Relaxed structures from a DFT study of H2 adsorbed on amorphous Al2O3 with 7.2 OH per nm²

They can include metastable forms and reference structures, such as a clean host or a free molecule. Learned potentials proposed many of the starting structures, and made any amorphous part.

A slab (Al36H16O61), relaxed in r2SCAN+rVV10 with the first 52 atoms held:
113
Lattice="10.3634 0 0 -0.0736 10.699 0 0 0 29" pbc="T T F"
H 0.559 4.656 5
H 9.607 0.713 5.199
H 5.632 10.403 5.731
O 0.467 5.129 5.829
O 9.748 10.666 5.761
H 9.216 6.821 6.071
O 5.081 10.394 6.52
H 5.85 3.325 6.611
H 1.074 0.032 6.696
O 8.667 6.339 6.703
O 9.895 2.857 6.856
O 7.309 9.059 6.923
O 7.394 1.112 7.008
O 5.21 2.731 7.013
O 2.407 3.369 7.13
Al 9.449 4.684 7.081
Al 1.776 5.05 7.104
O 2.843 6.349 7.106
Al 8.641 10.293 7.097
O 1.708 0.529 7.281
Al 1.059 2.227 7.485
Al 5.694 1.061 7.626
O 7.882 4.029 7.639
O 9.609 8.793 7.656
Al 8.473 2.212 7.85
Al 5.698 9.097 7.78
Al 8.071 7.673 7.858
O 3.776 9.044 8.201
Al 3.864 3.176 8.336
O 0.419 4.942 8.326
O 9.387 0.712 8.424
Al 3.141 7.388 8.432
O 4.031 1.361 8.509
O 6.329 7.542 8.528
Al 2.936 10.63 8.5
O 5.972 10.427 8.972
Al 6.879 4.149 9.114
O 0.801 2.328 9.245
O 5.134 4.168 9.174
Al 10.305 8.272 9.16
O 1.593 7.613 9.329
O 9.011 7.104 9.36
O 7.605 2.534 9.503
O 2.728 4.054 9.619
Al 0.226 0.58 9.739
O 4.096 6.629 9.674
Al 0.954 4.024 9.782
O 1.936 10.629 9.955
O 7.274 5.504 10.122
Al 5.875 6.843 10.183
O 9.971 9.604 10.252
Al 4.009 4.947 10.604
Al 5.886 10.122 10.642
Al 8.892 5.934 10.7
O 10.055 4.547 10.953
Al 8.016 1.817 11.09
Al 1.988 7.269 11.083
O 9.745 1.328 11.215
O 6.372 8.449 11.191
O 4.387 10.534 11.501
O 6.889 0.552 11.577
O 2.475 5.65 11.568
O 5.235 5.972 11.62
O 0.267 7.424 11.664
Al 2.551 10.398 11.685
O 4.511 3.57 11.772
Al 10.095 9.126 11.898
O 2.734 8.534 12.063
O 7.629 3.122 12.181
O 2.308 1.429 12.311
O 8.612 5.93 12.51
O 0.879 10.226 12.534
Al 0.402 1.206 12.719
Al 3.489 2.586 12.833
Al 6.009 3.333 12.783
Al 9.675 4.363 12.809
Al 7.063 8.506 12.87
Al 5.345 0.233 13.043
O 8.814 8.621 12.963
O 0.301 2.916 13.346
Al 2.267 5.353 13.311
Al 5.128 6.141 13.324
O 5.069 1.911 13.497
O 0.547 5.514 13.535
Al 9.958 7.041 13.46
H 1.248 3.251 13.664
O 2.618 3.737 13.799
O 6.488 7.146 13.804
O 6.62 9.99 13.786
O 9.395 0.925 13.927
O 6.045 4.716 13.918
O 3.491 6.565 13.878
Al 2.848 8.332 13.933
O 3.898 9.976 13.91
Al 7.64 5.631 14.091
O 0.982 8.046 14.176
O 8.652 4.141 14.34
Al 8.041 10.652 14.653
Al 9.155 2.515 14.858
O 8.853 6.741 14.942
H 3.923 10.029 14.883
H 2 0.656 15.148
H 0.833 8.379 15.07
H 8.569 7.586 15.348
O 7.596 1.561 15.353
H 1.529 1.115 15.507
O 3.014 8.606 15.691
O 8.488 9.42 15.792
H 6.975 1.776 16.049
O 10.1 2.49 16.293
H 3.051 7.858 16.285
H 0.212 3.272 16.57
H 8.976 9.672 16.578

A slab (Al36H16O61), relaxed in r2SCAN+rVV10 with the first 52 atoms held:
113
Lattice="10.3634 0 0 -0.0736 10.699 0 0 0 29" pbc="T T F"
H 0.559 4.656 5
H 9.607 0.713 5.199
H 5.632 10.403 5.731
O 0.467 5.129 5.829
O 9.748 10.666 5.761
H 9.216 6.821 6.071
O 5.081 10.394 6.52
H 5.85 3.325 6.611
H 1.074 0.032 6.696
O 8.667 6.339 6.703
O 9.895 2.857 6.856
O 7.309 9.059 6.923
O 7.394 1.112 7.008
O 5.21 2.731 7.013
O 2.407 3.369 7.13
Al 9.449 4.684 7.081
Al 1.776 5.05 7.104
O 2.843 6.349 7.106
Al 8.641 10.293 7.097
O 1.708 0.529 7.281
Al 1.059 2.227 7.485
Al 5.694 1.061 7.626
O 7.882 4.029 7.639
O 9.609 8.793 7.656
Al 8.473 2.212 7.85
Al 5.698 9.097 7.78
Al 8.071 7.673 7.858
O 3.776 9.044 8.201
Al 3.864 3.176 8.336
O 0.419 4.942 8.326
O 9.387 0.712 8.424
Al 3.141 7.388 8.432
O 4.031 1.361 8.509
O 6.329 7.542 8.528
Al 2.936 10.63 8.5
O 5.972 10.427 8.972
Al 6.879 4.149 9.114
O 0.801 2.328 9.245
O 5.134 4.168 9.174
Al 10.305 8.272 9.16
O 1.593 7.613 9.329
O 9.011 7.104 9.36
O 7.605 2.534 9.503
O 2.728 4.054 9.619
Al 0.226 0.58 9.739
O 4.096 6.629 9.674
Al 0.954 4.024 9.782
O 1.936 10.629 9.955
O 7.274 5.504 10.122
Al 5.875 6.843 10.183
O 9.971 9.604 10.252
Al 4.009 4.947 10.604
Al 5.888 10.122 10.643
Al 8.891 5.935 10.704
O 10.053 4.546 10.953
Al 8.017 1.817 11.088
Al 1.988 7.267 11.082
O 9.746 1.329 11.21
O 6.371 8.448 11.194
O 4.388 10.533 11.502
O 6.891 0.554 11.576
O 2.476 5.649 11.568
O 5.234 5.972 11.619
O 0.265 7.421 11.661
Al 2.552 10.395 11.688
O 4.514 3.567 11.767
Al 10.093 9.123 11.897
O 2.734 8.532 12.062
O 7.639 3.123 12.181
O 2.307 1.427 12.323
O 8.608 5.926 12.518
O 0.878 10.224 12.533
Al 0.397 1.204 12.711
Al 3.493 2.587 12.83
Al 6.014 3.332 12.778
Al 9.664 4.357 12.81
Al 7.062 8.502 12.874
Al 5.342 0.231 13.046
O 8.813 8.619 12.961
O 0.299 2.912 13.347
Al 2.266 5.352 13.311
Al 5.131 6.139 13.323
O 5.072 1.911 13.495
O 0.546 5.506 13.531
Al 9.959 7.034 13.454
H 1.246 3.25 13.658
O 2.621 3.735 13.798
O 6.489 7.143 13.814
O 6.618 9.989 13.787
O 9.396 0.919 13.92
O 6.043 4.711 13.911
O 3.494 6.563 13.879
Al 2.847 8.331 13.931
O 3.884 9.985 13.908
Al 7.639 5.626 14.123
O 0.985 8.039 14.169
O 8.655 4.134 14.35
Al 8.044 10.649 14.652
Al 9.173 2.508 14.864
O 8.869 6.748 14.942
H 3.89 10.053 14.88
H 0.842 8.346 15.073
H 8.585 7.596 15.342
O 7.613 1.556 15.367
O 3.003 8.608 15.691
O 8.486 9.415 15.793
H 7.019 1.762 16.088
O 10.114 2.462 16.298
H 3.06 7.861 16.285
H 6.573 5.284 16.424
H 0.351 3.172 16.518
H 7.226 5.57 16.649
H 8.992 9.67 16.566

A slab (Al36H16O61), relaxed in r2SCAN+rVV10 with the first 52 atoms held:
113
Lattice="10.3634 0 0 -0.0736 10.699 0 0 0 29" pbc="T T F"
H 0.559 4.656 5
H 9.607 0.713 5.199
H 5.632 10.403 5.731
O 0.467 5.129 5.829
O 9.748 10.666 5.761
H 9.216 6.821 6.071
O 5.081 10.394 6.52
H 5.85 3.325 6.611
H 1.074 0.032 6.696
O 8.667 6.339 6.703
O 9.895 2.857 6.856
O 7.309 9.059 6.923
O 7.394 1.112 7.008
O 5.21 2.731 7.013
O 2.407 3.369 7.13
Al 9.449 4.684 7.081
Al 1.776 5.05 7.104
O 2.843 6.349 7.106
Al 8.641 10.293 7.097
O 1.708 0.529 7.281
Al 1.059 2.227 7.485
Al 5.694 1.061 7.626
O 7.882 4.029 7.639
O 9.609 8.793 7.656
Al 8.473 2.212 7.85
Al 5.698 9.097 7.78
Al 8.071 7.673 7.858
O 3.776 9.044 8.201
Al 3.864 3.176 8.336
O 0.419 4.942 8.326
O 9.387 0.712 8.424
Al 3.141 7.388 8.432
O 4.031 1.361 8.509
O 6.329 7.542 8.528
Al 2.936 10.63 8.5
O 5.972 10.427 8.972
Al 6.879 4.149 9.114
O 0.801 2.328 9.245
O 5.134 4.168 9.174
Al 10.305 8.272 9.16
O 1.593 7.613 9.329
O 9.011 7.104 9.36
O 7.605 2.534 9.503
O 2.728 4.054 9.619
Al 0.226 0.58 9.739
O 4.096 6.629 9.674
Al 0.954 4.024 9.782
O 1.936 10.629 9.955
O 7.274 5.504 10.122
Al 5.875 6.843 10.183
O 9.971 9.604 10.252
Al 4.009 4.947 10.604
Al 5.888 10.122 10.643
Al 8.89 5.935 10.704
O 10.053 4.546 10.953
Al 8.017 1.817 11.088
Al 1.989 7.267 11.082
O 9.746 1.329 11.21
O 6.372 8.448 11.194
O 4.388 10.534 11.501
O 6.89 0.553 11.576
O 2.477 5.649 11.569
O 5.235 5.972 11.619
O 0.266 7.421 11.662
Al 2.552 10.396 11.688
O 4.514 3.567 11.767
Al 10.093 9.124 11.897
O 2.735 8.533 12.062
O 7.639 3.123 12.181
O 2.308 1.427 12.323
O 8.609 5.926 12.518
O 0.878 10.224 12.533
Al 0.398 1.204 12.711
Al 3.494 2.587 12.831
Al 6.015 3.332 12.777
Al 9.665 4.358 12.81
Al 7.063 8.502 12.875
Al 5.344 0.232 13.045
O 8.813 8.619 12.961
O 0.3 2.913 13.346
Al 2.267 5.352 13.311
Al 5.133 6.139 13.323
O 5.073 1.911 13.495
O 0.547 5.506 13.532
Al 9.96 7.035 13.455
H 1.246 3.25 13.657
O 2.623 3.736 13.799
O 6.49 7.143 13.815
O 6.619 9.989 13.787
O 9.397 0.919 13.921
O 6.045 4.711 13.911
O 3.495 6.564 13.879
Al 2.849 8.331 13.931
O 3.885 9.985 13.908
Al 7.641 5.626 14.123
O 0.987 8.039 14.17
O 8.656 4.134 14.349
Al 8.045 10.649 14.653
Al 9.173 2.509 14.865
O 8.871 6.749 14.942
H 3.893 10.051 14.88
H 0.85 8.336 15.078
H 8.586 7.596 15.342
O 7.614 1.556 15.368
O 3.005 8.605 15.692
O 8.485 9.416 15.794
H 7.017 1.762 16.087
O 10.114 2.463 16.298
H 3.078 7.856 16.282
H 6.597 5.264 16.425
H 0.354 3.172 16.517
H 7.253 5.544 16.647
H 8.995 9.669 16.565

A slab (Al36H16O61), relaxed in r2SCAN+rVV10 with the first 52 atoms held:
113
Lattice="10.3634 0 0 -0.0736 10.699 0 0 0 29" pbc="T T F"
H 0.559 4.656 5
H 9.607 0.713 5.199
H 5.632 10.403 5.731
O 0.467 5.129 5.829
O 9.748 10.666 5.761
H 9.216 6.821 6.071
O 5.081 10.394 6.52
H 5.85 3.325 6.611
H 1.074 0.032 6.696
O 8.667 6.339 6.703
O 9.895 2.857 6.856
O 7.309 9.059 6.923
O 7.394 1.112 7.008
O 5.21 2.731 7.013
O 2.407 3.369 7.13
Al 9.449 4.684 7.081
Al 1.776 5.05 7.104
O 2.843 6.349 7.106
Al 8.641 10.293 7.097
O 1.708 0.529 7.281
Al 1.059 2.227 7.485
Al 5.694 1.061 7.626
O 7.882 4.029 7.639
O 9.609 8.793 7.656
Al 8.473 2.212 7.85
Al 5.698 9.097 7.78
Al 8.071 7.673 7.858
O 3.776 9.044 8.201
Al 3.864 3.176 8.336
O 0.419 4.942 8.326
O 9.387 0.712 8.424
Al 3.141 7.388 8.432
O 4.031 1.361 8.509
O 6.329 7.542 8.528
Al 2.936 10.63 8.5
O 5.972 10.427 8.972
Al 6.879 4.149 9.114
O 0.801 2.328 9.245
O 5.134 4.168 9.174
Al 10.305 8.272 9.16
O 1.593 7.613 9.329
O 9.011 7.104 9.36
O 7.605 2.534 9.503
O 2.728 4.054 9.619
Al 0.226 0.58 9.739
O 4.096 6.629 9.674
Al 0.954 4.024 9.782
O 1.936 10.629 9.955
O 7.274 5.504 10.122
Al 5.875 6.843 10.183
O 9.971 9.604 10.252
Al 4.009 4.947 10.604
Al 5.887 10.123 10.642
Al 8.892 5.933 10.7
O 10.053 4.545 10.951
Al 8.015 1.818 11.088
Al 1.988 7.266 11.083
O 9.744 1.33 11.21
O 6.371 8.449 11.192
O 4.388 10.533 11.501
O 6.89 0.554 11.576
O 2.476 5.649 11.57
O 5.234 5.972 11.621
O 0.264 7.42 11.66
Al 2.551 10.396 11.689
O 4.513 3.569 11.77
Al 10.093 9.123 11.897
O 2.732 8.533 12.064
O 7.634 3.125 12.18
O 2.307 1.426 12.323
O 8.609 5.925 12.51
O 0.877 10.225 12.534
Al 0.397 1.205 12.711
Al 3.492 2.587 12.831
Al 6.012 3.333 12.782
Al 9.668 4.355 12.806
Al 7.061 8.505 12.872
Al 5.342 0.232 13.046
O 8.812 8.616 12.96
O 0.301 2.913 13.343
Al 2.265 5.353 13.314
Al 5.127 6.14 13.326
O 5.07 1.911 13.497
O 0.543 5.509 13.528
Al 9.954 7.036 13.454
H 1.248 3.25 13.658
O 2.619 3.736 13.798
O 6.489 7.144 13.807
O 6.619 9.99 13.787
O 9.395 0.921 13.92
O 6.045 4.714 13.918
O 3.49 6.566 13.879
Al 2.843 8.333 13.934
O 3.883 9.986 13.908
Al 7.64 5.625 14.094
O 0.977 8.039 14.171
O 8.655 4.134 14.344
Al 8.044 10.65 14.655
Al 9.172 2.509 14.865
O 8.856 6.736 14.942
H 3.887 10.059 14.879
H 0.826 8.37 15.065
H 8.574 7.581 15.348
O 7.612 1.556 15.367
O 3 8.617 15.69
O 8.492 9.412 15.787
H 7.012 1.766 16.083
H 0.829 5.574 16.237
O 10.121 2.464 16.291
H 2.997 7.874 16.292
H 0.326 3.192 16.533
H 8.971 9.664 16.578
H 1.376 5.485 16.735
